Relaxed surfaces of Zr4BN3 (R-3m)

Miller indices refer to the conventional cell with roughly a = 3.3 Å, c = 32.2 Å. A slab's termination, or an adsorbate's site, needn't be the most stable one. Unless it was free, the lattice is the bulk crystal's, which may come from another functional.

A (01-18) slab with N6Zr8 beyond the crystal's formula (B8N30Zr40), relaxed in r2SCAN:
78
Lattice="6.5933 0 0 0 13.2138 0 0 0 24.4611" pbc="T T F"
B 3.297 9.969 7.365
N 0 0.101 7.547
N 0 6.484 7.523
N 3.297 0.081 7.596
N 0 3.309 7.649
N 3.297 3.317 7.633
N 3.297 6.527 7.558
Zr 1.706 8.131 7.572
Zr 4.888 8.131 7.572
Zr 1.64 4.904 7.722
Zr 4.954 4.904 7.722
Zr 1.699 11.764 7.703
Zr 4.894 11.764 7.703
Zr 1.642 1.679 7.782
Zr 4.951 1.679 7.782
N 1.65 4.892 9.827
N 4.944 4.892 9.827
B 1.638 8.292 9.812
B 4.955 8.292 9.812
Zr 0 0.055 9.908
Zr 3.297 0.059 9.928
Zr 0 6.601 9.907
Zr 3.297 6.586 9.921
Zr 0 9.963 9.932
Zr 3.297 9.957 9.869
N 1.65 11.66 9.916
N 4.943 11.66 9.916
N 1.643 1.693 9.968
N 4.95 1.693 9.968
Zr 0 3.274 9.988
Zr 3.297 3.263 9.973
N 0 0.027 12.231
N 3.297 0.027 12.231
Zr 1.649 4.931 12.227
Zr 4.944 4.931 12.227
B 0 6.634 12.231
B 3.297 6.634 12.231
Zr 1.649 8.338 12.234
Zr 4.944 8.338 12.234
N 0 10.023 12.18
N 3.297 10.027 12.189
Zr 1.652 11.631 12.204
Zr 4.942 11.631 12.204
Zr 1.652 1.637 12.257
Zr 4.942 1.637 12.257
N 0 3.245 12.281
N 3.297 3.241 12.273
N 1.65 1.608 14.545
N 4.943 1.608 14.545
Zr 0 3.305 14.529
Zr 3.297 6.682 14.54
Zr 0 9.994 14.473
Zr 3.297 10.005 14.488
N 1.643 11.576 14.493
N 4.95 11.576 14.493
Zr 3.297 13.209 14.533
Zr 0 0 14.553
Zr 3.297 3.311 14.592
B 1.638 4.977 14.649
B 4.955 4.977 14.649
Zr 0 6.667 14.555
N 1.65 8.377 14.634
N 4.944 8.377 14.634
Zr 1.64 8.365 16.739
Zr 4.954 8.365 16.739
Zr 1.642 11.589 16.679
Zr 4.951 11.589 16.679
Zr 1.699 1.504 16.758
Zr 4.894 1.504 16.758
N 0 9.959 16.812
N 3.297 9.951 16.828
Zr 1.706 5.138 16.889
Zr 4.888 5.138 16.889
N 3.297 6.742 16.903
N 0 6.785 16.938
N 0 13.168 16.914
N 3.297 13.187 16.865
B 3.297 3.3 17.096

A (01-18) slab with N6Zr8 beyond the crystal's formula (B3N15Zr20), relaxed in r2SCAN:
38
Lattice="3.2966 0 0 0 13.2138 0 0 0 24.4611" pbc="T T F"
N 0 0.054 7.55
N 0 6.513 7.539
Zr 1.648 8.038 7.563
N 0 3.285 7.651
Zr 1.648 4.877 7.73
Zr 1.648 11.783 7.735
Zr 1.648 1.647 7.779
N 1.648 4.884 9.832
B 1.648 8.301 9.773
Zr 0 0.028 9.911
Zr 0 6.577 9.917
N 1.648 11.638 9.943
N 1.648 1.684 9.956
Zr 0 3.263 9.99
Zr 0 9.965 9.952
N 0 0.027 12.231
Zr 1.648 4.932 12.22
B 0 6.634 12.231
Zr 1.648 8.336 12.241
N 0 10.02 12.186
Zr 1.648 11.639 12.206
Zr 1.648 1.629 12.255
N 0 3.249 12.275
Zr 0 0.027 14.55
N 1.648 1.63 14.518
Zr 0 3.303 14.509
Zr 0 6.691 14.544
Zr 0 10.006 14.472
N 1.648 11.584 14.505
N 1.648 8.384 14.629
B 1.648 4.967 14.688
Zr 1.648 1.485 16.726
Zr 1.648 8.391 16.731
Zr 1.648 11.621 16.682
N 0 9.983 16.81
N 0 0.001 16.911
Zr 1.648 5.23 16.898
N 0 6.755 16.922

A (01-18) slab with N4Zr8 beyond the crystal's formula (B8N28Zr40), relaxed in r2SCAN:
76
Lattice="6.5933 0 0 0 13.2138 0 0 0 24.4611" pbc="T T F"
B 3.297 9.989 7.39
N 3.297 0.071 7.547
N 0 6.499 7.526
N 0 3.307 7.626
N 3.297 3.306 7.614
N 3.297 6.544 7.556
Zr 1.697 8.122 7.575
Zr 4.897 8.122 7.575
Zr 1.628 4.909 7.721
Zr 4.965 4.909 7.721
Zr 1.735 11.699 7.679
Zr 4.858 11.699 7.679
Zr 1.719 1.733 7.752
Zr 4.874 1.733 7.752
N 1.647 4.888 9.831
N 4.947 4.888 9.831
B 1.636 8.29 9.818
B 4.957 8.29 9.818
Zr 0 0.031 9.947
Zr 3.297 0.052 9.891
Zr 0 6.602 9.914
Zr 3.297 6.589 9.916
Zr 0 9.979 9.936
Zr 3.297 9.98 9.877
N 1.651 11.645 9.921
N 4.942 11.645 9.921
N 1.642 1.689 9.971
N 4.951 1.689 9.971
Zr 0 3.241 9.95
Zr 3.297 3.246 9.954
N 0 0.027 12.231
N 3.297 0.027 12.231
N 3.297 3.243 12.249
Zr 1.65 4.931 12.223
Zr 4.943 4.931 12.223
B 0 6.634 12.231
B 3.297 6.634 12.231
Zr 1.65 8.337 12.238
Zr 4.943 8.337 12.238
N 0 10.024 12.193
N 3.297 10.026 12.212
Zr 1.657 11.631 12.209
Zr 4.936 11.631 12.209
Zr 1.657 1.637 12.252
Zr 4.936 1.637 12.252
N 0 3.244 12.268
Zr 0 0.023 14.514
N 1.651 1.624 14.54
N 4.942 1.624 14.54
Zr 0 3.289 14.525
Zr 0 6.667 14.547
Zr 3.297 6.679 14.545
Zr 0 10.027 14.511
Zr 3.297 10.023 14.507
N 1.642 11.579 14.49
N 4.951 11.579 14.49
Zr 3.297 0.002 14.57
Zr 3.297 3.288 14.584
B 1.636 4.978 14.643
B 4.957 4.978 14.643
N 1.647 8.38 14.63
N 4.947 8.38 14.63
Zr 1.628 8.36 16.741
Zr 4.965 8.36 16.741
Zr 1.719 11.536 16.709
Zr 4.874 11.536 16.709
Zr 1.735 1.569 16.782
Zr 4.858 1.569 16.782
N 0 9.961 16.835
N 3.297 9.962 16.847
Zr 1.697 5.146 16.886
Zr 4.897 5.146 16.886
N 3.297 6.724 16.905
N 0 6.769 16.935
N 3.297 13.197 16.914
B 3.297 3.279 17.071

A (01-18) slab with N10Zr14 beyond the crystal's formula (B6N28Zr38), relaxed in r2SCAN:
72
Lattice="3.2966 0 0 0 26.4275 0 0 0 24.4611" pbc="T T F"
Zr 1.648 7.801 7.491
N 0 16.66 7.499
N 0 19.91 7.525
N 0 6.334 7.567
Zr 1.648 15.184 7.635
Zr 1.648 21.377 7.611
Zr 1.648 18.24 7.685
N 0 26.4 7.729
N 0 3.163 7.763
Zr 1.648 4.719 7.813
Zr 1.648 1.572 7.922
Zr 1.648 24.935 7.885
B 1.648 8.282 9.671
Zr 0 9.998 9.816
N 1.648 11.664 9.849
Zr 0 13.208 9.762
N 1.648 14.905 9.803
Zr 0 16.509 9.847
N 1.648 18.177 9.802
B 1.648 21.566 9.844
N 1.648 4.832 9.908
Zr 0 6.533 9.929
Zr 0 19.849 9.919
N 1.648 1.64 10.046
Zr 0 3.224 10.121
Zr 0 23.2 10.099
N 1.648 24.838 10.089
Zr 0 26.412 10.098
N 0 10.036 12.008
N 0 13.259 11.998
Zr 1.648 11.646 12.136
Zr 1.648 14.871 12.058
N 0 16.469 12.146
Zr 1.648 18.165 12.137
B 0 6.634 12.231
Zr 1.648 8.345 12.172
B 0 19.848 12.231
Zr 1.648 1.622 12.325
Zr 1.648 4.924 12.289
Zr 1.648 21.531 12.325
N 0 23.227 12.315
Zr 1.648 24.825 12.403
N 0 0.009 12.463
N 0 3.232 12.453
Zr 0 10.044 14.341
N 1.648 11.629 14.415
Zr 0 13.284 14.363
N 1.648 14.858 14.372
Zr 0 16.495 14.362
Zr 0 6.736 14.532
Zr 0 19.847 14.543
N 1.648 1.605 14.612
Zr 0 3.27 14.645
N 1.648 8.436 14.553
B 1.648 18.13 14.617
Zr 0 23.187 14.615
Zr 0 0.06 14.699
N 1.648 21.519 14.659
N 1.648 24.791 14.658
B 1.648 4.986 14.79
Zr 1.648 11.696 16.539
Zr 1.648 8.549 16.648
Zr 1.648 14.76 16.576
N 0 10.105 16.698
N 0 13.295 16.732
Zr 1.648 18.318 16.85
Zr 1.648 21.456 16.776
Zr 1.648 24.511 16.826
N 0 6.934 16.894
N 0 19.786 16.936
Zr 1.648 5.468 16.97
N 0 23.036 16.962

A (01-18) slab with N10Zr16 beyond the crystal's formula (B6N28Zr40), relaxed in r2SCAN:
74
Lattice="3.2966 0 0 0 26.4275 0 0 0 24.4611" pbc="T T F"
N 0 6.47 7.545
N 0 19.795 7.526
N 0 0.035 7.584
Zr 1.648 8.001 7.56
N 0 16.526 7.554
Zr 1.648 21.274 7.578
N 0 3.258 7.686
Zr 1.648 4.85 7.747
Zr 1.648 11.664 7.705
Zr 1.648 15.029 7.722
Zr 1.648 18.118 7.714
Zr 1.648 1.622 7.81
Zr 1.648 24.983 7.765
N 1.648 4.867 9.846
B 1.648 8.285 9.762
N 1.648 18.128 9.832
B 1.648 21.534 9.799
Zr 0 0.022 9.941
Zr 0 6.566 9.92
Zr 0 9.982 9.899
N 1.648 11.628 9.914
Zr 0 13.236 9.854
Zr 0 16.459 9.921
Zr 0 19.804 9.919
N 1.648 1.675 9.992
Zr 0 3.249 10.022
N 1.648 14.898 9.951
Zr 0 23.195 9.994
N 1.648 24.849 9.984
Zr 1.648 4.928 12.248
B 0 6.634 12.231
Zr 1.648 8.341 12.214
N 0 10.025 12.159
Zr 1.648 11.638 12.151
N 0 13.249 12.166
Zr 1.648 14.846 12.19
N 0 16.459 12.231
Zr 1.648 18.151 12.189
B 0 19.848 12.231
N 0 23.237 12.23
N 0 0.019 12.295
Zr 1.648 1.63 12.31
N 0 3.244 12.302
Zr 1.648 21.545 12.272
Zr 1.648 24.85 12.271
Zr 0 10.019 14.439
N 1.648 1.64 14.547
Zr 0 6.702 14.541
N 1.648 11.593 14.469
Zr 0 13.246 14.52
N 1.648 14.847 14.477
Zr 0 16.5 14.467
Zr 0 19.892 14.542
Zr 0 23.236 14.54
N 1.648 24.798 14.51
Zr 0 0.032 14.607
Zr 0 3.286 14.562
N 1.648 8.401 14.615
N 1.648 21.568 14.629
B 1.648 4.984 14.699
B 1.648 18.162 14.662
Zr 1.648 8.418 16.714
Zr 1.648 11.646 16.651
Zr 1.648 14.713 16.696
Zr 1.648 21.578 16.747
Zr 1.648 24.667 16.739
Zr 1.648 1.604 16.756
N 0 10.01 16.775
Zr 1.648 5.267 16.902
N 0 6.798 16.916
N 0 13.234 16.878
Zr 1.648 18.422 16.883
N 0 19.9 16.935
N 0 23.17 16.907

A (01-18) slab with N2Zr8 beyond the crystal's formula (B8N26Zr40), relaxed in r2SCAN:
74
Lattice="6.5933 0 0 3.2966 13.2138 0 0 0 24.4611" pbc="T T F"
B 3.278 3.229 7.351
N 6.595 6.714 7.518
N 6.563 13.13 7.539
Zr 4.805 1.508 7.555
Zr 1.686 5.106 7.576
Zr 4.888 5.066 7.575
N 3.29 6.681 7.558
N 3.295 9.905 7.607
N 6.579 9.911 7.635
Zr 1.703 1.528 7.711
Zr 4.939 8.29 7.723
Zr 8.239 8.301 7.724
Zr 4.994 11.481 7.735
Zr 8.172 11.492 7.756
B 1.637 4.908 9.836
B 4.955 4.897 9.809
N 4.941 8.325 9.83
N 8.24 8.325 9.831
N 1.644 1.586 9.935
Zr 3.258 3.258 9.891
Zr 6.637 3.265 9.945
Zr 3.294 6.621 9.919
Zr 6.591 6.614 9.91
N 4.948 11.522 9.941
N 8.23 11.51 9.936
Zr 6.561 13.144 9.918
Zr 3.3 13.166 9.932
Zr 6.599 9.949 9.972
Zr 3.285 9.969 9.951
Zr 8.246 11.605 12.122
Zr 1.658 1.582 12.193
N 3.298 3.188 12.211
N 6.599 3.189 12.193
Zr 4.939 4.874 12.229
B 3.297 6.58 12.231
B 6.593 6.58 12.231
Zr 4.94 8.275 12.201
Zr 8.247 8.285 12.232
N 3.319 13.186 12.213
N 6.571 13.187 12.248
Zr 4.94 1.554 12.339
Zr 1.653 4.885 12.26
N 3.295 9.971 12.25
N 6.588 9.97 12.268
Zr 4.935 11.578 12.268
Zr 0.032 0.015 14.543
N 1.645 1.637 14.52
N 4.956 1.649 14.525
Zr 3.308 3.19 14.51
Zr 6.587 3.21 14.49
Zr 3.3 6.539 14.543
Zr 6.549 9.894 14.517
N 4.95 11.574 14.526
Zr 6.59 13.207 14.53
N 1.652 4.834 14.631
N 4.947 4.834 14.63
Zr 6.596 6.546 14.551
B 4.956 8.251 14.625
Zr 3.336 9.901 14.57
B 8.232 8.263 14.652
Zr 1.6 1.679 16.726
Zr 5.014 1.667 16.705
Zr 1.654 4.87 16.738
Zr 4.948 4.859 16.737
Zr 4.89 11.631 16.75
N 6.607 3.249 16.826
N 0.03 0.029 16.922
N 3.298 3.254 16.854
N 6.591 6.446 16.943
N 3.304 6.479 16.903
Zr 4.907 8.054 16.885
Zr 8.298 8.093 16.886
Zr 8.382 11.651 16.906
B 3.315 9.93 17.11

A (01-18) slab with N2Zr8 beyond the crystal's formula (B8N26Zr40), relaxed in r2SCAN:
74
Lattice="6.5933 0 0 3.2966 13.2138 0 0 0 24.4611" pbc="T T F"
B 3.297 3.24 7.414
N 3.297 6.683 7.529
Zr 1.749 5.007 7.55
Zr 4.845 5.007 7.551
N 3.297 9.907 7.62
N 6.594 9.89 7.61
N 6.594 13.128 7.564
Zr 1.734 1.508 7.695
Zr 4.859 1.508 7.694
Zr 4.876 8.37 7.714
Zr 8.31 8.37 7.714
Zr 5.02 11.479 7.764
Zr 8.168 11.479 7.764
B 1.628 4.926 9.806
B 4.966 4.926 9.806
N 1.649 1.564 9.926
N 4.945 1.564 9.926
Zr 3.297 3.239 9.893
Zr 6.593 3.246 9.928
Zr 3.297 6.62 9.896
Zr 6.593 6.645 9.94
N 4.941 8.337 9.858
N 8.245 8.337 9.858
Zr 3.297 13.182 9.934
Zr 6.593 13.171 9.913
Zr 3.297 9.949 9.957
Zr 6.593 9.943 9.962
N 4.943 11.53 9.975
N 8.244 11.53 9.975
Zr 1.652 1.583 12.205
Zr 4.941 1.583 12.205
N 3.297 3.186 12.215
N 6.594 3.192 12.192
Zr 1.658 4.874 12.235
Zr 4.935 4.874 12.234
B 3.297 6.58 12.231
B 6.593 6.58 12.231
Zr 4.936 8.286 12.227
Zr 8.252 8.286 12.227
N 3.296 9.973 12.246
N 3.296 13.183 12.204
N 6.593 9.968 12.269
Zr 4.941 11.576 12.256
Zr 8.245 11.576 12.256
N 6.594 13.19 12.257
N 1.65 1.629 14.486
N 4.943 1.629 14.486
Zr 3.297 3.21 14.504
Zr 6.593 3.217 14.499
Zr 6.593 6.515 14.521
Zr 6.593 9.914 14.533
N 4.944 11.595 14.535
N 8.242 11.595 14.535
Zr 3.297 13.202 14.548
Zr 6.593 13.192 14.527
N 1.652 4.823 14.603
N 4.941 4.823 14.603
Zr 3.297 6.539 14.565
Zr 3.297 9.92 14.568
B 4.966 8.234 14.655
B 8.221 8.234 14.655
Zr 1.574 1.68 16.697
Zr 5.019 1.68 16.697
Zr 1.717 4.789 16.747
Zr 4.876 4.79 16.747
N 3.296 3.253 16.841
Zr 4.859 11.651 16.767
Zr 8.328 11.651 16.767
N 6.593 0.031 16.897
N 6.593 3.269 16.851
N 3.296 6.477 16.932
Zr 4.844 8.152 16.911
Zr 8.342 8.152 16.91
B 3.296 9.919 17.047
